Relaxed structures from a DFT study of an adlayer of SiCl on Si-terminated NiSi2(111)

They can include metastable forms and reference structures, such as a clean host or a free molecule. Learned potentials proposed many of the starting structures, and made any amorphous part.

A slab (Cl13Ni36Si85), relaxed in rev-vdW-DF2 with the first 54 atoms held:
134
Lattice="11.5344 0 0 -5.7672 9.9891 0 0 0 30" pbc="T T F"
Si 0 2.22 6
Si 3.845 2.22 6
Si 7.69 2.22 6
Si -1.922 5.55 6
Si 1.922 5.55 6
Si 5.767 5.55 6
Si -3.845 8.879 6
Si 0 8.879 6
Si 3.845 8.879 6
Ni 1.922 1.11 6.785
Ni 5.767 1.11 6.785
Ni 9.612 1.11 6.785
Ni 0 4.44 6.785
Ni 3.845 4.44 6.785
Ni 7.69 4.44 6.785
Ni -1.922 7.769 6.785
Ni 1.922 7.769 6.785
Ni 5.767 7.769 6.785
Si 0 0 7.57
Si 3.845 0 7.57
Si 7.69 0 7.57
Si -1.922 3.33 7.57
Si 1.922 3.33 7.57
Si 5.767 3.33 7.57
Si -3.845 6.659 7.57
Si 0 6.659 7.57
Si 3.845 6.659 7.57
Si 1.922 1.11 9.139
Si 5.767 1.11 9.139
Si 9.612 1.11 9.139
Si 0 4.44 9.139
Si 3.845 4.44 9.139
Si 7.69 4.44 9.139
Si -1.922 7.769 9.139
Si 1.922 7.769 9.139
Si 5.767 7.769 9.139
Ni 0 0 9.924
Ni 3.845 0 9.924
Ni 7.69 0 9.924
Ni -1.922 3.33 9.924
Ni 1.922 3.33 9.924
Ni 5.767 3.33 9.924
Ni -3.845 6.659 9.924
Ni 0 6.659 9.924
Ni 3.845 6.659 9.924
Si 0 2.22 10.709
Si 3.845 2.22 10.709
Si 7.69 2.22 10.709
Si -1.922 5.55 10.709
Si 1.922 5.55 10.709
Si 5.767 5.55 10.709
Si -3.845 8.879 10.709
Si 0 8.879 10.709
Si 3.845 8.879 10.709
Si 0.036 0.006 12.276
Si 7.716 0.007 12.286
Si -1.871 3.292 12.29
Si 1.97 3.309 12.279
Si 5.799 3.313 12.281
Si -3.816 6.628 12.271
Si 0.017 6.625 12.287
Si 3.854 6.65 12.273
Si -1.888 9.964 12.273
Ni 5.773 5.546 13.019
Ni -3.818 8.86 13.012
Ni 3.879 8.883 13.021
Ni 0.083 2.214 13.112
Ni 3.892 2.176 13.058
Ni 7.716 2.226 13.101
Ni -1.911 5.492 13.082
Ni 1.942 5.522 13.054
Ni 0.038 8.863 13.052
Si 9.671 1.11 13.809
Si 3.872 4.398 13.82
Si -1.894 7.742 13.784
Si 1.977 7.748 13.76
Si 5.796 7.762 13.785
Si 1.99 1.074 13.876
Si 5.799 1.091 13.873
Si 0.044 4.42 13.911
Si 7.662 4.446 13.901
Si -1.917 5.47 15.442
Si 5.717 5.573 15.376
Si -3.807 8.847 15.35
Si 0.072 8.847 15.416
Si 3.899 8.889 15.396
Si 0.147 2.188 15.525
Si 3.924 2.16 15.469
Si 7.692 2.208 15.486
Si 1.97 5.495 15.452
Ni 2.027 7.73 16.022
Ni 9.71 1.135 16.082
Ni 3.873 4.369 16.095
Ni -1.861 7.704 16.055
Ni 5.804 7.79 16.068
Ni 2.081 0.999 16.193
Ni 5.852 1.061 16.19
Ni 0.069 4.427 16.283
Ni 7.588 4.478 16.26
Si 0.094 6.7 16.814
Si 9.513 3.269 16.853
Si 3.88 6.603 16.887
Si 2.052 9.913 16.862
Si -3.788 6.843 16.98
Si -1.787 9.814 17.027
Si 5.768 9.948 16.983
Si 2.011 3.297 17.065
Si 5.659 3.261 17.16
Si 6.804 5.109 18.341
Si -0.965 4.503 18.433
Si 1.848 0.255 18.477
Si 4.99 6.525 18.953
Si 0.534 7.122 19.054
Si 2.876 9.82 19.055
Si 4.944 0.159 19.187
Si -3.315 7.893 19.151
Si 2.555 2.406 19.316
Si 4.941 2.437 19.346
Cl 1.877 5.68 19.684
Si -1.525 6.431 19.731
Cl 8.641 1.753 19.788
Cl -0.257 3.28 19.924
Cl 7.764 4.524 20.072
Si 4.649 8.637 20.089
Si 1.007 9.065 20.111
Cl 4.598 5.224 20.582
Cl 0.067 0.253 20.766
Cl -2.072 9.626 20.915
Cl 7.172 7.441 20.976
Cl 5.681 2.44 21.314
Cl 2.285 2.706 21.38
Cl -1.399 6.004 21.761
Cl 3.908 8.028 21.924
Cl 0.841 8.978 22.165

A slab (Cl13Ni36Si85), relaxed in rev-vdW-DF2 with the first 54 atoms held:
134
Lattice="11.5344 0 0 -5.7672 9.9891 0 0 0 30" pbc="T T F"
Si 0 2.22 6
Si 3.845 2.22 6
Si 7.69 2.22 6
Si -1.922 5.55 6
Si 1.922 5.55 6
Si 5.767 5.55 6
Si -3.845 8.879 6
Si 0 8.879 6
Si 3.845 8.879 6
Ni 1.922 1.11 6.785
Ni 5.767 1.11 6.785
Ni 9.612 1.11 6.785
Ni 0 4.44 6.785
Ni 3.845 4.44 6.785
Ni 7.69 4.44 6.785
Ni -1.922 7.769 6.785
Ni 1.922 7.769 6.785
Ni 5.767 7.769 6.785
Si 0 0 7.57
Si 3.845 0 7.57
Si 7.69 0 7.57
Si -1.922 3.33 7.57
Si 1.922 3.33 7.57
Si 5.767 3.33 7.57
Si -3.845 6.659 7.57
Si 0 6.659 7.57
Si 3.845 6.659 7.57
Si 1.922 1.11 9.139
Si 5.767 1.11 9.139
Si 9.612 1.11 9.139
Si 0 4.44 9.139
Si 3.845 4.44 9.139
Si 7.69 4.44 9.139
Si -1.922 7.769 9.139
Si 1.922 7.769 9.139
Si 5.767 7.769 9.139
Ni 0 0 9.924
Ni 3.845 0 9.924
Ni 7.69 0 9.924
Ni -1.922 3.33 9.924
Ni 1.922 3.33 9.924
Ni 5.767 3.33 9.924
Ni -3.845 6.659 9.924
Ni 0 6.659 9.924
Ni 3.845 6.659 9.924
Si 0 2.22 10.709
Si 3.845 2.22 10.709
Si 7.69 2.22 10.709
Si -1.922 5.55 10.709
Si 1.922 5.55 10.709
Si 5.767 5.55 10.709
Si -3.845 8.879 10.709
Si 0 8.879 10.709
Si 3.845 8.879 10.709
Si 0.017 0 12.263
Si 3.844 0.006 12.275
Si -1.901 3.295 12.263
Si 1.96 3.327 12.285
Si 5.812 3.306 12.278
Si -3.822 6.644 12.263
Si 0.026 6.655 12.279
Si 3.875 6.658 12.285
Si 1.934 9.955 12.27
Ni -1.89 5.523 13.02
Ni -3.854 8.855 13.023
Ni 0.026 2.226 13.053
Ni 3.892 2.24 13.114
Ni 7.727 2.157 13.1
Ni 1.948 5.546 13.087
Ni 5.795 5.538 13.051
Ni -0.028 8.879 13.067
Ni 3.888 8.878 13.075
Si 1.942 1.074 13.801
Si 7.719 4.416 13.8
Si 1.927 7.795 13.791
Si 5.784 1.085 13.923
Si 9.695 1.084 13.909
Si 0.029 4.424 13.857
Si 3.887 4.477 13.912
Si -1.956 7.741 13.869
Si 5.807 7.752 13.919
Si -1.887 5.448 15.347
Si 7.798 2.093 15.437
Si 0.086 2.201 15.427
Si 3.882 2.275 15.442
Si 5.864 5.56 15.416
Si -3.814 8.842 15.425
Si -0.143 8.922 15.45
Si 2.012 5.587 15.461
Si 3.919 8.852 15.459
Ni 1.9 7.84 16.05
Ni 1.997 1.096 16.066
Ni 7.753 4.341 16.099
Ni 0.064 4.427 16.224
Ni -2.043 7.57 16.184
Ni 5.764 7.713 16.247
Ni 3.915 4.535 16.331
Ni 5.788 1.094 16.412
Ni 9.794 1.068 16.35
Si 5.846 3.316 16.728
Si 0.034 6.715 16.71
Si -1.873 3.315 16.941
Si 1.949 3.342 16.889
Si 1.994 9.946 16.862
Si -5.483 9.921 17.06
Si 3.726 6.766 17.202
Si 7.731 6.426 17.287
Si 3.793 0.585 17.442
Si -1.812 8.419 18.29
Si -0.561 5.09 18.425
Si 5.041 4.651 18.502
Si 9.639 0.625 18.608
Si 2.797 2.269 18.747
Si 6.231 1.066 18.827
Si 8.619 4.766 18.903
Si 5.916 6.81 18.926
Si 2.29 7.365 19.135
Si 5.551 9.081 19.304
Si -0.068 7.284 19.369
Si 6.867 3.279 19.492
Si 2.084 9.639 19.706
Cl 0.684 4.396 19.943
Cl -3.179 8.352 19.906
Cl 10.024 2.164 19.993
Cl 3.739 3.886 20.099
Cl 1.667 1.477 20.261
Cl 4.82 0.774 20.431
Cl -2.365 5.191 20.921
Cl 6.192 6.224 20.962
Cl 3.001 6.749 21.017
Cl -0.243 7.528 21.435
Cl 5.561 9.361 21.376
Cl 6.794 3.105 21.562
Cl 2.224 9.917 21.756

A slab (Cl13Ni36Si85), relaxed in rev-vdW-DF2 with the first 54 atoms held:
134
Lattice="11.5344 0 0 -5.7672 9.9891 0 0 0 30" pbc="T T F"
Si 0 2.22 6
Si 3.845 2.22 6
Si 7.69 2.22 6
Si -1.922 5.55 6
Si 1.922 5.55 6
Si 5.767 5.55 6
Si -3.845 8.879 6
Si 0 8.879 6
Si 3.845 8.879 6
Ni 1.922 1.11 6.785
Ni 5.767 1.11 6.785
Ni 9.612 1.11 6.785
Ni 0 4.44 6.785
Ni 3.845 4.44 6.785
Ni 7.69 4.44 6.785
Ni -1.922 7.769 6.785
Ni 1.922 7.769 6.785
Ni 5.767 7.769 6.785
Si 0 0 7.57
Si 3.845 0 7.57
Si 7.69 0 7.57
Si -1.922 3.33 7.57
Si 1.922 3.33 7.57
Si 5.767 3.33 7.57
Si -3.845 6.659 7.57
Si 0 6.659 7.57
Si 3.845 6.659 7.57
Si 1.922 1.11 9.139
Si 5.767 1.11 9.139
Si 9.612 1.11 9.139
Si 0 4.44 9.139
Si 3.845 4.44 9.139
Si 7.69 4.44 9.139
Si -1.922 7.769 9.139
Si 1.922 7.769 9.139
Si 5.767 7.769 9.139
Ni 0 0 9.924
Ni 3.845 0 9.924
Ni 7.69 0 9.924
Ni -1.922 3.33 9.924
Ni 1.922 3.33 9.924
Ni 5.767 3.33 9.924
Ni -3.845 6.659 9.924
Ni 0 6.659 9.924
Ni 3.845 6.659 9.924
Si 0 2.22 10.709
Si 3.845 2.22 10.709
Si 7.69 2.22 10.709
Si -1.922 5.55 10.709
Si 1.922 5.55 10.709
Si 5.767 5.55 10.709
Si -3.845 8.879 10.709
Si 0 8.879 10.709
Si 3.845 8.879 10.709
Si -1.883 3.298 12.282
Si 1.926 3.318 12.271
Si 5.798 3.296 12.274
Si -3.798 6.614 12.277
Si 0.032 6.647 12.259
Si 3.878 6.654 12.267
Si -5.72 9.96 12.288
Si -1.926 9.97 12.276
Si 1.935 9.958 12.267
Ni 5.781 5.519 13.022
Ni 0.02 2.19 13.111
Ni 3.84 2.229 13.05
Ni 7.733 2.161 13.073
Ni -1.834 5.522 13.086
Ni 1.954 5.54 13.05
Ni -3.809 8.799 13.087
Ni -0.009 8.851 13.07
Ni 3.876 8.885 13.051
Si 7.727 4.427 13.748
Si 1.939 1.032 13.834
Si 5.765 1.101 13.793
Si 1.958 7.766 13.804
Si 9.656 1.077 13.933
Si 0.08 4.397 13.915
Si 3.887 4.455 13.86
Si -1.909 7.711 13.946
Si 5.778 7.715 13.881
Si 7.785 2.117 15.437
Si 3.836 2.268 15.376
Si -1.811 5.445 15.448
Si 5.877 5.507 15.407
Si 2.004 5.606 15.39
Si -0.012 8.878 15.393
Si 3.9 8.866 15.415
Si 0.059 2.17 15.504
Si -3.823 8.628 15.519
Ni 7.794 4.338 15.989
Ni 1.939 0.942 16.126
Ni 5.712 1.123 16.097
Ni 1.937 7.84 16.108
Ni 3.842 4.494 16.196
Ni 5.658 7.66 16.187
Ni 0.161 4.371 16.319
Ni 9.701 1.044 16.388
Ni -1.869 7.62 16.451
Si 5.882 3.324 16.802
Si 0.164 6.65 16.804
Si -1.907 9.918 16.766
Si 7.674 0.006 16.868
Si 2.058 3.231 16.94
Si 9.629 3.28 17
Si 5.865 9.802 16.953
Si 3.735 6.714 17.179
Si -3.346 6.072 17.539
Si 4.807 4.718 18.336
Si 2.73 1.499 18.362
Si 0.208 5.016 18.622
Si 9.955 0.518 18.676
Si -1.319 8.392 18.681
Si 6.779 0.827 18.863
Si -2.032 4.651 19.01
Si 6.337 6.426 18.965
Si 5.188 8.431 19.43
Si 4.604 0.662 19.49
Cl 7.412 2.733 19.514
Si 0.567 7.218 19.554
Si 2.962 7.38 19.599
Cl -0.905 2.016 19.937
Cl 1.692 0.675 19.951
Cl 4.342 3.655 20.057
Cl 1.365 4.126 20.101
Cl -2.731 7.77 20.107
Si 2.492 9.666 20.229
Cl 6.607 5.754 20.945
Cl -2.047 4.585 21.099
Cl 3.309 6.42 21.426
Cl 5.532 8.874 21.462
Cl 4.622 0.71 21.577
Cl 0.158 7.271 21.607
Cl 8.26 0.284 22.196

A slab (Cl13Ni36Si85), relaxed in rev-vdW-DF2 with the first 54 atoms held:
134
Lattice="11.5344 0 0 -5.7672 9.9891 0 0 0 30" pbc="T T F"
Si 0 2.22 6
Si 3.845 2.22 6
Si 7.69 2.22 6
Si -1.922 5.55 6
Si 1.922 5.55 6
Si 5.767 5.55 6
Si -3.845 8.879 6
Si 0 8.879 6
Si 3.845 8.879 6
Ni 1.922 1.11 6.785
Ni 5.767 1.11 6.785
Ni 9.612 1.11 6.785
Ni 0 4.44 6.785
Ni 3.845 4.44 6.785
Ni 7.69 4.44 6.785
Ni -1.922 7.769 6.785
Ni 1.922 7.769 6.785
Ni 5.767 7.769 6.785
Si 0 0 7.57
Si 3.845 0 7.57
Si 7.69 0 7.57
Si -1.922 3.33 7.57
Si 1.922 3.33 7.57
Si 5.767 3.33 7.57
Si -3.845 6.659 7.57
Si 0 6.659 7.57
Si 3.845 6.659 7.57
Si 1.922 1.11 9.139
Si 5.767 1.11 9.139
Si 9.612 1.11 9.139
Si 0 4.44 9.139
Si 3.845 4.44 9.139
Si 7.69 4.44 9.139
Si -1.922 7.769 9.139
Si 1.922 7.769 9.139
Si 5.767 7.769 9.139
Ni 0 0 9.924
Ni 3.845 0 9.924
Ni 7.69 0 9.924
Ni -1.922 3.33 9.924
Ni 1.922 3.33 9.924
Ni 5.767 3.33 9.924
Ni -3.845 6.659 9.924
Ni 0 6.659 9.924
Ni 3.845 6.659 9.924
Si 0 2.22 10.709
Si 3.845 2.22 10.709
Si 7.69 2.22 10.709
Si -1.922 5.55 10.709
Si 1.922 5.55 10.709
Si 5.767 5.55 10.709
Si -3.845 8.879 10.709
Si 0 8.879 10.709
Si 3.845 8.879 10.709
Si 0.018 0.005 12.266
Si -1.903 3.296 12.261
Si 1.959 3.337 12.292
Si 5.812 3.303 12.277
Si -3.822 6.646 12.261
Si 0.028 6.651 12.275
Si 3.868 6.662 12.287
Si 1.943 9.943 12.268
Si -1.894 9.985 12.275
Ni -1.894 5.522 13.016
Ni 5.792 5.533 13.049
Ni -3.832 8.868 12.995
Ni 7.725 2.149 13.096
Ni 0.027 2.238 13.056
Ni 3.893 2.225 13.093
Ni 1.942 5.566 13.113
Ni 0.001 8.858 13.109
Ni 3.885 8.875 13.096
Si 1.944 1.077 13.783
Si 7.717 4.412 13.791
Si 5.836 7.76 13.849
Si 5.783 1.074 13.933
Si 9.693 1.091 13.904
Si 0.015 4.437 13.869
Si 3.881 4.456 13.873
Si -1.948 7.734 13.867
Si 1.945 7.803 13.916
Si 7.776 2.097 15.426
Si 0.069 2.213 15.431
Si 3.893 2.242 15.422
Si -1.93 5.44 15.352
Si 5.846 5.553 15.394
Si -3.752 8.883 15.385
Si 1.976 5.567 15.467
Si -0.107 8.874 15.489
Si 3.95 8.864 15.458
Ni 1.992 1.121 16.047
Ni 7.714 4.336 16.092
Ni 5.889 7.739 16.136
Ni 0.027 4.441 16.24
Ni -2.019 7.559 16.184
Ni 3.897 4.483 16.257
Ni 1.988 7.788 16.321
Ni 5.75 1.038 16.444
Ni 9.784 1.076 16.353
Si 5.834 3.274 16.71
Si 0.021 6.688 16.769
Si 7.766 0.021 16.869
Si 1.927 3.348 16.874
Si -1.893 3.323 16.968
Si 3.955 6.726 16.958
Si -5.483 9.923 17.016
Si 7.663 6.454 17.282
Si 3.733 0.595 17.486
Si -2.056 8.403 18.31
Si 4.988 4.593 18.472
Si -0.685 5.131 18.496
Si 9.553 0.614 18.631
Si 1.592 7.771 18.667
Si 6.107 1.162 18.839
Si 2.7 2.279 18.763
Si 5.676 6.832 18.822
Si 8.485 4.761 18.853
Si 5.519 9.113 19.292
Si 6.738 3.327 19.53
Si -0.491 7.266 19.582
Si 1.936 9.776 19.754
Cl -3.465 8.425 19.925
Cl 9.83 2.165 20.039
Cl 0.525 4.357 19.989
Cl 3.641 3.801 20.122
Cl 2.795 6.716 20.051
Cl 1.506 1.475 20.228
Cl 4.716 0.714 20.455
Cl -2.599 5.297 20.889
Cl 5.836 6.21 20.911
Cl 5.396 9.353 21.372
Cl 6.703 3.094 21.598
Cl -0.43 7.525 21.637
Cl 2.088 9.75 21.81
